Relaxed structures from a DFT study of these cases:
- Ta in place of one Mo atom in the top plane of the Mo(110) surface
- Ta in place of one Mo atom 2.1 Å below the Mo(110) surface
- Ta in place of one Mo atom 4.4 Å below the Mo(110) surface

They can include metastable forms, forms that only their symmetry keeps from distorting, and reference structures, such as a clean host or a free molecule. Many lattices were held, and may come from another functional. Learned potentials proposed many of the starting structures, and made any amorphous part.

A slab (47 Mo and 1 Ta atoms), relaxed in rev-vdW-DF2 with the first 16 atoms held:
48
Lattice="7.7127 0 0 -2.5709 7.2716 0 0 0 24.6" pbc="T T F"
Mo 0 0 5.5
Mo 2.571 0.909 5.5
Mo 5.142 1.818 5.5
Mo 0 2.727 5.5
Mo 2.571 3.636 5.5
Mo 5.142 4.545 5.5
Mo 0 5.454 5.5
Mo 2.571 6.363 5.5
Mo 3.856 0 7.727
Mo 6.427 0.909 7.727
Mo 1.286 1.818 7.727
Mo 3.856 2.727 7.727
Mo -1.286 3.636 7.727
Mo 1.286 4.545 7.727
Mo 3.856 5.454 7.727
Mo -1.286 6.363 7.727
Mo 0 0 9.959
Mo 2.571 0.909 9.952
Mo 5.142 1.818 9.962
Mo 0 2.727 9.952
Mo 2.571 3.636 9.959
Mo 5.141 4.545 9.957
Mo 0 5.454 9.962
Mo 2.572 6.362 9.958
Mo 6.429 0.911 12.183
Mo 1.286 1.818 12.189
Mo 3.855 2.725 12.183
Mo 6.425 3.638 12.189
Mo 1.284 4.543 12.183
Mo 3.856 5.454 12.185
Mo -1.284 6.365 12.183
Mo 1.288 7.27 12.189
Mo 2.566 0.912 14.414
Mo 5.142 1.818 14.427
Mo 0.005 2.724 14.414
Mo 2.574 3.641 14.435
Mo 5.145 4.542 14.416
Mo 0 5.454 14.427
Mo 2.567 6.365 14.416
Mo 5.138 7.267 14.435
Mo 6.438 0.942 16.554
Mo 1.286 1.818 16.558
Mo 3.846 2.693 16.554
Mo 6.42 3.64 16.556
Mo 1.258 4.523 16.554
Ta 3.857 5.453 16.645
Mo -1.257 6.383 16.554
Mo 1.292 7.267 16.556

A slab (47 Mo and 1 Ta atoms), relaxed in rev-vdW-DF2 with the first 16 atoms held:
48
Lattice="7.7127 0 0 -2.5709 7.2716 0 0 0 24.6" pbc="T T F"
Mo 0 0 5.5
Mo 2.571 0.909 5.5
Mo 5.142 1.818 5.5
Mo 0 2.727 5.5
Mo 2.571 3.636 5.5
Mo 5.142 4.545 5.5
Mo 0 5.454 5.5
Mo 2.571 6.363 5.5
Mo 3.856 0 7.727
Mo 6.427 0.909 7.727
Mo 1.286 1.818 7.727
Mo 3.856 2.727 7.727
Mo -1.286 3.636 7.727
Mo 1.286 4.545 7.727
Mo 3.856 5.454 7.727
Mo -1.286 6.363 7.727
Mo 2.571 0.909 9.955
Mo 5.143 1.819 9.957
Mo 0.001 2.726 9.96
Mo 2.571 3.637 9.957
Mo 5.142 4.545 9.957
Mo -0.001 5.452 9.957
Mo 2.57 6.364 9.96
Mo 5.141 7.271 9.957
Mo 6.427 0.909 12.188
Mo 1.277 1.824 12.177
Mo 3.861 2.733 12.186
Mo 6.425 3.637 12.184
Mo 1.285 4.545 12.188
Mo 3.859 5.452 12.183
Mo -1.29 6.357 12.186
Mo 1.294 7.266 12.176
Ta 2.57 0.91 14.423
Mo 5.158 1.829 14.434
Mo -0.006 2.731 14.44
Mo 2.576 3.656 14.435
Mo 5.142 4.545 14.436
Mo -0.005 5.435 14.435
Mo 2.576 6.359 14.438
Mo 5.125 7.261 14.435
Mo 6.425 0.909 16.561
Mo 1.261 1.836 16.591
Mo 3.857 2.732 16.555
Mo 6.419 3.641 16.584
Mo 1.284 4.547 16.561
Mo 3.86 5.451 16.584
Mo -1.29 6.36 16.554
Mo 1.307 7.257 16.592

A slab (47 Mo and 1 Ta atoms), relaxed in rev-vdW-DF2 with the first 16 atoms held:
48
Lattice="7.7127 0 0 -2.5709 7.2716 0 0 0 24.6" pbc="T T F"
Mo 0 0 5.5
Mo 2.571 0.909 5.5
Mo 5.142 1.818 5.5
Mo 0 2.727 5.5
Mo 2.571 3.636 5.5
Mo 5.142 4.545 5.5
Mo 0 5.454 5.5
Mo 2.571 6.363 5.5
Mo 3.856 0 7.727
Mo 6.427 0.909 7.727
Mo 1.286 1.818 7.727
Mo 3.856 2.727 7.727
Mo -1.286 3.636 7.727
Mo 1.286 4.545 7.727
Mo 3.856 5.454 7.727
Mo -1.286 6.363 7.727
Mo 2.56 0.917 9.946
Mo 2.582 6.355 9.946
Mo 0 0 9.96
Mo 5.143 1.82 9.961
Mo -0.003 2.729 9.956
Mo 2.571 3.636 9.96
Mo 5.146 4.542 9.956
Mo -0.001 5.452 9.961
Ta 3.857 0 12.193
Mo 6.446 0.919 12.194
Mo 1.282 1.821 12.197
Mo 3.86 2.748 12.194
Mo -1.285 3.636 12.195
Mo 1.282 4.524 12.194
Mo 3.861 5.451 12.197
Mo -1.304 6.352 12.194
Mo 0 0 14.445
Mo 5.145 1.821 14.443
Mo -0.003 2.729 14.445
Mo 2.571 3.636 14.445
Mo 5.145 4.543 14.446
Mo -0.002 5.45 14.442
Mo 2.564 0.914 14.456
Mo 2.579 6.357 14.456
Mo 3.855 0.001 16.575
Mo 6.427 0.911 16.574
Mo 1.288 1.816 16.566
Mo 3.856 2.728 16.574
Mo -1.286 3.637 16.568
Mo 1.283 4.545 16.574
Mo 3.852 5.457 16.566
Mo -1.287 6.363 16.575
